Relaxed surfaces of BaGa12O19 (P63mc)

Miller indices refer to the conventional cell with roughly a = 5.8 Å, c = 23.0 Å. A slab's termination, or an adsorbate's site, needn't be the most stable one. Unless it was free, the lattice is the bulk crystal's, which may come from another functional.

A (0001) slab (2 Ba, 24 Ga and 38 O atoms), relaxed in r2SCAN with the first 38 atoms held:
64
Lattice="5.8086 0 0 -2.9043 5.0304 0 0 0 37.6279" pbc="T T F"
Ga 0 0 12.259
Ga 2.904 1.677 12.883
O 1.356 0.783 13.433
O 4.452 0.783 13.433
O 2.904 3.464 13.433
O 0 3.354 13.513
Ga 0 1.685 14.751
Ga -1.445 4.188 14.751
Ga 1.445 4.188 14.751
O 0 0 15.633
O -1.432 2.527 15.664
O 1.432 2.527 15.664
O 0 5.007 15.664
Ga 2.904 1.677 16.608
O 1.586 0.916 18.027
O 4.222 0.916 18.027
O 2.904 3.199 18.027
Ba 0 3.354 17.973
Ga 0 0 18.229
Ga 2.904 1.677 19.399
O 0 0 20.307
O -1.428 2.529 20.349
O 1.428 2.529 20.349
O 0 5.002 20.349
Ga 0 1.7 21.27
Ga -1.432 4.18 21.27
Ga 1.432 4.18 21.27
O 1.35 0.779 22.545
O 4.459 0.779 22.545
O 0 3.354 22.491
O 2.904 3.472 22.545
Ga 2.904 1.677 23.127
Ga 0 0 23.757
Ga 0 3.354 24.381
O 0 1.566 24.932
O -1.548 4.247 24.932
O 1.548 4.247 24.932
O 2.904 1.677 25.012
Ga 0 3.354 8.371
O 2.904 0.067 8.763
O 1.51 2.482 8.763
O 4.298 2.482 8.763
O 0 0 8.895
Ga 1.455 0.84 9.748
Ga 4.354 0.84 9.748
Ga 2.904 3.351 9.748
O 2.904 1.677 10.932
O 0 1.585 11.038
O -1.531 4.238 11.038
O 1.531 4.238 11.038
Ga 0 3.354 11.685
Ga 1.491 0.861 26.261
Ga 4.317 0.861 26.261
Ga 2.904 3.308 26.261
O 0 0 27.092
O 2.904 0.027 27.185
O 1.476 2.502 27.185
O 4.333 2.502 27.185
Ga 0 3.354 28.382
Ga 0 0 29.049
O 0 1.749 29.484
O -1.39 4.156 29.484
O 1.39 4.156 29.484
Ba 2.904 1.677 29.579

A (10-10) slab (6 Ba, 72 Ga and 114 O atoms), relaxed in r2SCAN:
192
Lattice="5.8086 0 0 0 22.9972 0 0 0 32.568" pbc="T T F"
Ba 2.904 0.075 7.761
O 0 0.062 8.043
O 1.439 2.476 8.535
O 4.37 2.476 8.535
O 1.455 20.67 8.48
O 4.354 20.67 8.48
Ga 0 21.596 9.218
Ga 0 1.477 9.284
Ga 2.904 3.019 9.343
Ga 2.904 20.167 9.334
O 0 15.745 9.615
O 0 7.217 9.661
O 2.904 15.664 9.838
Ga 0 5.407 9.885
O 2.904 7.336 9.857
Ga 0 17.55 9.864
O 1.354 0.099 10.303
O 4.455 0.099 10.303
O 1.577 4.732 10.405
O 4.232 4.732 10.405
O 1.551 18.268 10.365
O 4.258 18.268 10.365
Ga 1.419 14.724 10.55
Ga 4.39 14.724 10.55
Ga 1.421 8.282 10.567
Ga 4.388 8.282 10.567
O 0 13.676 11.147
Ga 2.904 17.162 11.131
O 2.904 20.545 11.148
O 0 20.571 11.117
Ga 2.904 0.334 11.165
O 2.904 2.433 11.183
O 0 2.502 11.17
Ga 2.904 5.877 11.18
O 0 9.327 11.152
O 2.904 9.509 11.203
O 2.904 13.5 11.2
Ga 2.904 11.502 11.622
Ga 1.436 19.7 11.942
Ga 4.372 19.7 11.942
Ga 1.433 3.348 11.999
Ga 4.375 3.348 11.999
O 1.548 7.077 12.131
O 4.261 7.077 12.131
O 1.541 15.946 12.101
O 4.268 15.946 12.101
O 1.304 11.501 12.423
O 4.505 11.501 12.423
Ba 0 22.974 12.65
O 2.904 4.666 12.747
O 2.904 18.35 12.711
O 0 4.613 12.885
O 0 18.443 12.856
O 2.904 0.065 13.005
Ga 0 6.465 13.04
Ga 0 12.864 13.029
Ga 2.904 14.743 13.039
Ga 0 16.587 13.004
Ga 2.904 8.273 13.084
Ga 0 10.157 13.052
O 1.444 20.626 13.62
O 4.365 20.626 13.62
O 1.44 2.433 13.663
O 4.369 2.433 13.663
O 1.47 13.841 13.847
O 4.339 13.841 13.847
O 1.466 9.181 13.875
O 4.342 9.181 13.875
Ga 2.904 21.624 14.429
Ga 2.904 1.422 14.47
Ga 0 3.311 14.497
Ga 2.904 17.881 14.521
Ga 0 19.757 14.468
Ga 2.904 5.147 14.571
O 0 11.539 14.631
O 2.904 15.979 14.64
O 2.904 7.044 14.678
O 0 6.995 14.806
O 0 16.016 14.776
Ba 2.904 11.495 14.854
O 1.594 0.047 15.238
O 4.215 0.047 15.238
O 1.356 18.429 15.426
O 4.452 18.429 15.426
O 1.346 4.583 15.47
O 4.462 4.583 15.47
Ga 1.473 14.772 15.518
Ga 4.335 14.772 15.518
Ga 1.462 8.276 15.573
Ga 4.347 8.276 15.573
Ga 0 0.245 16.114
O 0 2.334 16.192
O 2.904 2.362 16.227
O 0 20.645 16.159
O 2.904 20.682 16.185
Ga 0 5.775 16.309
O 2.904 13.861 16.341
Ga 0 17.274 16.259
O 0 9.146 16.409
O 2.904 9.183 16.383
O 0 13.832 16.376
Ga 0 11.744 16.454
Ga 1.462 19.775 16.995
Ga 4.347 19.775 16.995
Ga 1.473 3.273 17.05
Ga 4.335 3.273 17.05
O 1.356 6.931 17.142
O 4.452 6.931 17.142
O 1.346 16.082 17.098
O 4.462 16.082 17.098
O 1.594 11.545 17.33
O 4.215 11.545 17.33
Ba 2.904 22.993 17.714
O 0 4.518 17.792
O 0 18.494 17.762
O 0 0.041 17.937
O 2.904 4.48 17.928
O 2.904 18.543 17.89
Ga 2.904 6.383 18.047
Ga 2.904 16.646 17.997
Ga 0 8.258 18.1
Ga 2.904 10.125 18.139
Ga 2.904 12.921 18.098
Ga 0 14.81 18.07
O 1.47 2.342 18.721
O 4.339 2.342 18.721
O 1.466 20.679 18.693
O 4.342 20.679 18.693
O 1.444 9.127 18.948
O 4.365 9.127 18.948
O 1.44 13.932 18.905
O 4.369 13.932 18.905
Ga 0 1.366 19.539
Ga 2.904 3.245 19.529
Ga 0 17.964 19.528
Ga 2.904 19.771 19.484
Ga 0 21.656 19.516
Ga 0 5.089 19.564
O 2.904 11.564 19.563
O 0 6.945 19.712
O 0 16.112 19.683
O 2.904 16.164 19.821
O 2.904 6.851 19.856
Ba 0 11.475 19.918
O 1.304 0.003 20.145
O 4.505 0.003 20.145
O 1.548 18.576 20.437
O 4.261 18.576 20.437
O 1.541 4.447 20.467
O 4.268 4.447 20.467
Ga 1.436 8.202 20.626
Ga 4.372 8.202 20.626
Ga 1.433 14.846 20.569
Ga 4.375 14.846 20.569
Ga 2.904 0.004 20.946
O 2.904 2.001 21.368
O 0 2.177 21.421
Ga 2.904 5.664 21.437
O 2.904 9.046 21.42
Ga 2.904 11.832 21.403
O 2.904 13.931 21.385
O 0 14 21.398
Ga 2.904 17.375 21.388
O 0 20.825 21.416
O 2.904 21.007 21.365
O 0 9.072 21.451
Ga 1.419 3.225 22.018
Ga 4.39 3.225 22.018
Ga 1.421 19.781 22.001
Ga 4.388 19.781 22.001
O 1.551 6.77 22.203
O 4.258 6.77 22.203
O 1.577 16.231 22.163
O 4.232 16.231 22.163
O 1.354 11.597 22.265
O 4.455 11.597 22.265
O 2.904 4.166 22.73
Ga 0 6.052 22.704
Ga 0 16.906 22.683
O 2.904 18.835 22.711
O 0 18.715 22.907
O 0 4.246 22.953
Ga 2.904 8.668 23.234
Ga 2.904 14.518 23.225
Ga 0 12.976 23.284
Ga 0 10.098 23.35
O 1.439 13.975 24.033
O 4.37 13.975 24.033
O 1.455 9.172 24.088
O 4.354 9.172 24.088
O 0 11.561 24.525
Ba 2.904 11.573 24.806

A (10-13) slab (6 Ba, 72 Ga and 114 O atoms), relaxed in r2SCAN with the first 68 atoms held:
192
Lattice="5.8086 0 0 2.9043 27.5066 0 0 0 28.4171" pbc="T T F"
Ga 1.459 1.854 12.106
Ga 4.349 1.854 12.106
O 2.904 24.946 12.081
O 5.809 24.836 12.15
Ga 5.809 13.123 12.486
Ga 5.809 7.118 12.556
Ga 5.809 19.433 12.616
O 4.261 27.367 12.742
O 7.356 27.367 12.742
Ga 5.809 22.908 12.863
O 5.809 5.136 13.077
Ba 2.904 5.006 13.176
Ga 5.809 26.417 13.187
O 5.809 2.129 13.294
O 2.904 2.168 13.292
O 4.337 15.915 13.301
O 7.281 15.915 13.301
O 1.555 10.241 13.532
O 4.254 10.241 13.532
Ga 2.904 11.682 13.546
O 1.548 13.093 13.536
O 4.261 13.093 13.536
Ga 2.904 14.69 13.504
Ga 2.904 8.67 13.603
O 1.476 7.444 13.79
O 4.332 7.444 13.79
O 2.904 21.19 13.802
O 5.809 21.171 13.756
Ba 2.904 18.299 13.877
Ga 2.904 24.448 13.901
O 5.809 18.26 14.036
Ga 5.809 0.467 14.219
O 4.459 23.469 14.332
O 7.158 23.469 14.332
Ga 5.809 16.238 14.53
Ga 5.809 10.235 14.602
Ga 5.809 4.3 14.719
O 2.904 26.024 14.935
Ga 4.336 21.509 14.995
Ga 7.281 21.509 14.995
O 5.809 25.896 14.984
Ga 2.904 2.025 15.231
O 1.432 0.769 15.423
O 4.376 0.769 15.423
O 1.586 3.629 15.374
O 4.222 3.629 15.374
O 2.904 14.503 15.397
O 5.809 14.516 15.433
O 2.904 11.804 15.5
O 5.809 11.811 15.636
Ga 1.445 13.303 15.617
Ga 4.364 13.303 15.617
Ga 5.809 24.055 15.649
Ga 1.472 7.309 15.676
Ga 4.336 7.309 15.676
O 2.904 8.783 15.655
O 5.809 8.763 15.784
O 5.809 6.037 15.859
O 2.904 6.087 15.858
O 4.491 17.007 15.945
O 7.127 17.007 15.945
O 4.332 19.833 15.87
O 7.285 19.833 15.87
Ga 5.809 18.571 16.061
O 5.809 22.187 16.286
Ga 4.349 26.601 16.311
Ga 7.268 26.601 16.311
O 2.904 22.076 16.356
O 2.969 27.094 7.676
O 1.056 2.254 8.131
Ga 2.907 22.27 8.251
Ga 5.632 1.091 8.723
O 3.773 1.345 8.651
Ga 1.006 3.884 8.782
O 2.882 7.514 8.823
Ga 3.017 25.773 8.801
O 2.762 4.521 8.92
Ga 2.904 16.928 9.02
O 4.222 18.424 8.979
O 7.394 18.424 8.978
O 5.564 5.051 9.082
Ba 5.776 7.564 9.064
O 4.51 15.844 9.16
O 7.106 15.844 9.161
O 4.498 12.953 9.261
O 7.11 12.952 9.262
Ga 5.806 14.39 9.318
Ga 5.808 17.456 9.321
Ga 2.889 9.185 9.484
O 1.322 10.117 9.526
O 4.461 10.115 9.525
Ga 5.801 11.543 9.452
O 2.984 24.039 9.453
O 5.875 23.763 9.604
Ba 5.82 21.111 9.73
Ga 5.957 27.379 9.721
Ga 3.173 2.852 9.77
O 2.91 21.07 9.772
O 4.442 26.252 10.019
Ga 2.891 6.072 10.052
O 7.38 26.185 10.069
Ga 2.9 13.023 10.27
Ga 2.905 19.199 10.291
O 5.768 1.011 10.685
Ga 4.488 24.269 10.751
Ga 7.248 24.259 10.771
O 2.837 1.255 10.907
O 1.388 3.427 10.893
O 1.31 6.273 11.042
O 2.904 17.182 11.008
O 4.342 3.445 11.086
Ga 5.739 4.775 11.095
O 4.406 6.281 11.1
O 5.808 17.236 11.198
O 5.808 14.549 11.268
O 5.803 11.53 11.443
O 2.903 14.583 11.372
Ga 4.378 15.994 11.438
Ga 7.238 15.994 11.437
O 2.896 8.944 11.498
O 2.9 11.556 11.517
Ga 2.918 26.81 11.518
O 5.801 8.813 11.616
Ga 1.381 10.121 11.574
Ga 4.412 10.121 11.57
O 4.392 22.576 11.631
O 7.252 22.57 11.647
O 4.246 19.779 11.661
O 7.37 19.775 11.658
Ga 2.916 21.391 11.916
Ga 2.906 10.334 16.701
Ga 2.883 4.371 16.83
Ga 2.914 16.67 16.84
O 7.199 24.626 16.774
O 4.41 24.492 17.048
Ga 2.912 20.137 17.054
O 2.866 2.47 17.285
Ga 2.752 23.667 17.373
O 2.93 26.948 17.449
O 5.814 26.857 17.424
Ba 5.79 2.309 17.513
O 7.19 13.175 17.494
O 4.476 10.369 17.646
O 4.344 13.184 17.555
O 1.387 7.528 17.705
O 4.425 7.529 17.707
O 1.345 10.379 17.653
Ga 5.818 8.857 17.844
Ga 5.777 11.925 17.756
Ga 5.789 5.925 17.873
O 2.938 18.392 17.895
O 1.412 4.708 17.982
O 4.355 4.703 17.981
O 5.867 18.514 18.102
Ga 5.857 21.64 18.061
O 2.99 15.54 18.254
O 7.41 20.71 18.442
O 4.339 20.666 18.468
Ba 5.857 15.499 18.604
Ga 2.818 13.346 18.727
Ga 2.902 7.495 18.928
Ga 4.874 24.251 19.017
Ga 2.886 2.086 19.142
O 3.22 23.155 19.124
Ga 7.375 18.739 19.239
Ga 4.34 18.761 19.209
O 6.098 22.983 19.205
O 4.337 0.98 19.344
Ga 6.029 26.95 19.323
Ga 3.045 27.034 19.388
O 1.586 0.788 19.478
O 5.821 11.73 19.628
Ga 2.958 21.411 19.583
O 5.827 9.212 19.716
Ga 4.355 10.437 19.675
Ga 1.489 10.461 19.666
O 2.946 11.684 19.677
O 5.786 6.101 19.778
O 2.912 9.155 19.778
O 4.557 25.802 19.787
Ga 1.433 4.786 19.931
Ga 4.323 4.773 19.928
O 7.473 25.958 19.872
O 2.887 6.091 20.076
Ga 2.974 16.245 20.125
O 2.866 3.558 20.211
O 1.873 14.12 20.151
O 4.481 17.237 20.153
O 7.255 17.187 20.151
O 5.783 3.701 20.343
O 2.923 19.725 20.35
O 3.185 14.552 20.774

A (10-12) slab (6 Ba, 72 Ga and 114 O atoms), relaxed in r2SCAN with the first 71 atoms held:
192
Lattice="5.8086 0 0 0 25.1016 0 0 0 29.626" pbc="T T F"
O 2.904 16.302 12.155
Ga 0 24.763 12.17
Ga 2.904 8.744 12.509
Ga 0 21.295 12.509
Ga 2.904 4.882 12.658
O 0 13.321 12.681
O 2.904 13.323 12.811
Ga 2.904 1.353 12.935
Ga 1.432 11.871 12.949
Ga 4.376 11.871 12.949
O 1.318 8.192 13.267
O 4.491 8.192 13.267
O 2.904 10.648 13.342
O 0 10.698 13.333
O 0 23.199 13.342
Ga 0 6.587 13.395
Ga 0 15.053 13.438
O 2.904 23.226 13.384
O 1.35 0.46 13.525
O 4.459 0.46 13.525
O 2.904 3.08 13.691
O 0 2.962 13.76
O 1.472 5.381 13.795
O 4.337 5.381 13.795
O 1.472 17.941 13.774
O 4.337 17.941 13.774
Ba 2.904 20.388 13.942
O 0 20.376 14.106
Ga 2.904 16.767 14.179
Ga 0 9.144 14.514
O 1.548 15.199 14.478
O 4.261 15.199 14.478
Ga 1.472 23.741 14.506
Ga 4.336 23.741 14.506
Ga 0 1.258 14.724
Ga 2.904 13.809 14.724
Ga 0 18.466 14.931
Ga 1.459 3.879 14.951
Ga 4.349 3.879 14.951
O 1.555 12.386 14.952
O 4.254 12.386 14.952
Ga 2.904 10.849 15.285
O 0 7.277 15.358
Ba 2.904 7.166 15.478
O 1.476 22.235 15.65
O 4.332 22.235 15.65
O 1.476 9.673 15.675
O 4.332 9.673 15.675
O 0 24.625 15.666
O 2.904 24.528 15.753
O 1.356 2.02 15.913
O 4.452 2.02 15.913
Ga 0 12.559 16.008
Ga 0 21.022 16.05
O 0 4.35 16.077
O 2.904 4.387 16.068
O 0 16.919 16.11
O 2.904 16.9 16.077
O 1.318 19.461 16.197
O 4.491 19.461 16.197
Ga 2.904 1.158 16.511
Ga 1.445 15.754 16.495
Ga 4.364 15.754 16.495
O 2.904 14.257 16.63
O 0 14.286 16.763
Ga 2.904 22.746 16.779
Ga 0 6.728 17.117
Ga 2.904 19.279 17.117
Ga 0 2.866 17.267
O 2.904 11.305 17.289
O 0 11.307 17.419
O 2.904 15.016 7.602
Ga 0 6.837 8.13
O 0 15.133 8.19
Ga 1.558 14.065 8.35
Ga 4.251 14.065 8.35
Ga 0 10.873 8.37
O 1.596 10.129 8.628
O 4.213 10.129 8.628
O 0 12.667 8.591
O 2.904 12.699 8.684
O 0 0.039 8.781
O 2.904 0.024 8.768
Ga 0 3.287 8.791
O 1.542 2.49 8.93
O 4.266 2.49 8.93
O 0 5.148 8.957
O 1.473 7.436 9.031
O 4.336 7.436 9.031
Ga 2.904 8.658 9.012
O 1.594 19.688 9.103
O 4.215 19.688 9.103
Ba 0 22.661 9.204
O 2.904 5.026 9.335
Ga 2.904 18.279 9.412
O 2.904 22.384 9.608
Ga 1.462 0.619 9.747
Ga 4.347 0.619 9.747
Ga 0 18.928 9.662
Ga 2.904 11.278 9.885
Ga 0 15.89 9.942
O 1.338 17.239 9.865
O 4.47 17.239 9.865
Ga 2.904 3.234 10.04
Ga 2.904 20.705 10.339
Ga 1.511 5.819 10.361
Ga 4.298 5.819 10.361
O 1.361 14.398 10.353
O 4.448 14.398 10.353
Ga 0 12.974 10.688
O 2.904 9.36 10.772
Ba 0 9.113 11.012
O 1.39 11.689 11.031
O 4.418 11.689 11.031
O 1.405 24.245 11.045
O 4.404 24.245 11.045
O 0 1.441 11.144
O 2.904 1.582 11.081
O 1.51 4.078 11.338
O 4.298 4.078 11.338
O 0 6.478 11.344
Ga 2.904 14.608 11.394
O 2.904 18.821 11.365
Ga 2.904 23.142 11.399
O 2.904 6.516 11.525
O 0 18.926 11.542
O 1.577 21.402 11.634
O 4.231 21.402 11.634
Ga 0 3.106 11.925
Ga 1.42 17.712 11.892
Ga 4.389 17.712 11.892
O 0 16.238 12.005
Ga 0 24.486 17.514
Ga 1.432 9.9 17.553
Ga 4.377 9.9 17.553
O 1.576 6.251 17.838
O 4.233 6.251 17.838
O 0 8.637 17.911
O 2.904 21.072 17.932
Ga 2.904 4.44 18.049
Ga 2.904 13.008 18.047
O 2.904 8.796 18.088
O 0 21.129 18.113
O 1.515 23.508 18.103
O 4.294 23.508 18.103
O 0 1.047 18.293
O 2.904 0.908 18.364
O 1.408 3.347 18.401
O 4.401 3.347 18.401
O 1.395 15.91 18.419
O 4.414 15.91 18.419
Ba 0 18.462 18.417
O 2.904 18.291 18.678
Ga 0 14.636 18.751
Ga 2.904 6.883 19.128
O 1.354 13.193 19.083
O 4.454 13.193 19.083
Ga 1.482 21.785 19.134
Ga 4.326 21.785 19.134
Ga 2.904 24.362 19.402
Ga 0 11.723 19.498
O 1.324 10.353 19.569
O 4.485 10.353 19.569
Ga 2.904 16.338 19.565
Ga 1.461 1.864 19.692
Ga 4.348 1.864 19.692
O 2.904 5.202 19.835
Ga 0 8.704 19.833
Ga 2.904 9.321 20.038
O 2.904 22.569 20.104
Ba 0 4.909 20.228
O 1.593 7.929 20.367
O 4.216 7.929 20.367
Ga 2.904 18.963 20.445
O 1.461 20.171 20.413
O 4.347 20.171 20.413
O 0 22.444 20.496
O 1.543 25.097 20.514
O 4.266 25.097 20.514
O 0 2.441 20.66
O 2.904 2.458 20.671
Ga 0 24.305 20.669
O 2.904 14.895 20.752
O 1.599 17.467 20.813
O 4.209 17.467 20.813
O 0 14.932 20.854
Ga 1.557 13.538 21.091
Ga 4.252 13.538 21.091
Ga 0 16.732 21.075
O 0 12.464 21.252
Ga 0 20.741 21.398
O 2.904 12.57 21.819
